Relaxed structures from a DFT study of a free-standing (010) film of 6 cation layers cut from monoclinic (P21/c) ZrO2; with 1 × (O added as a peroxide) on each face per 27 Å² cell

They can include metastable forms, forms that only their symmetry keeps from distorting, and reference structures, such as a clean host or a free molecule. Many lattices were held, and may come from another functional. Learned potentials proposed many of the starting structures, and made any amorphous part.

A film (26 O and 12 Zr atoms), relaxed in r2SCAN+rVV10:
38
Lattice="5.1297 0 0 0.84 5.2242 0 0 0 29" pbc="T T F"
O 3.108 0.494 7.016
O 2.802 4.774 7.027
O 5.528 2.612 7.076
Zr 1.465 1.345 8.15
Zr 4.466 3.92 8.137
O 5.111 0.021 8.985
O 2.962 2.622 9.016
O 3.428 5.219 9.646
O 5.529 2.704 9.672
Zr 4.018 1.266 10.527
Zr 1.878 3.989 10.546
O 0.588 0.62 11.466
O 3.184 2.764 11.703
O 3.128 0.233 12.168
O 0.823 3.388 12.223
Zr 1.693 1.597 12.981
Zr 4.332 3.845 13.419
O 5.078 1.863 14.059
O 2.717 2.827 14.421
O 2.297 0.214 14.579
O 5.498 4.475 14.941
Zr 3.912 1.233 15.581
Zr 2.113 4.209 16.018
O 0.403 0.776 16.777
O 3.548 2.845 16.832
O 2.764 0.152 17.297
O 1.008 3.233 17.534
Zr 1.458 1.377 18.454
Zr 4.438 3.879 18.473
O 5.109 0.092 19.328
O 3.008 2.607 19.354
O 2.542 0.01 19.984
O 5.531 2.634 20.015
Zr 4.046 1.309 20.863
Zr 1.885 3.958 20.85
O 5.109 0 21.923
O 2.382 2.163 21.973
O 3.528 3.106 21.984
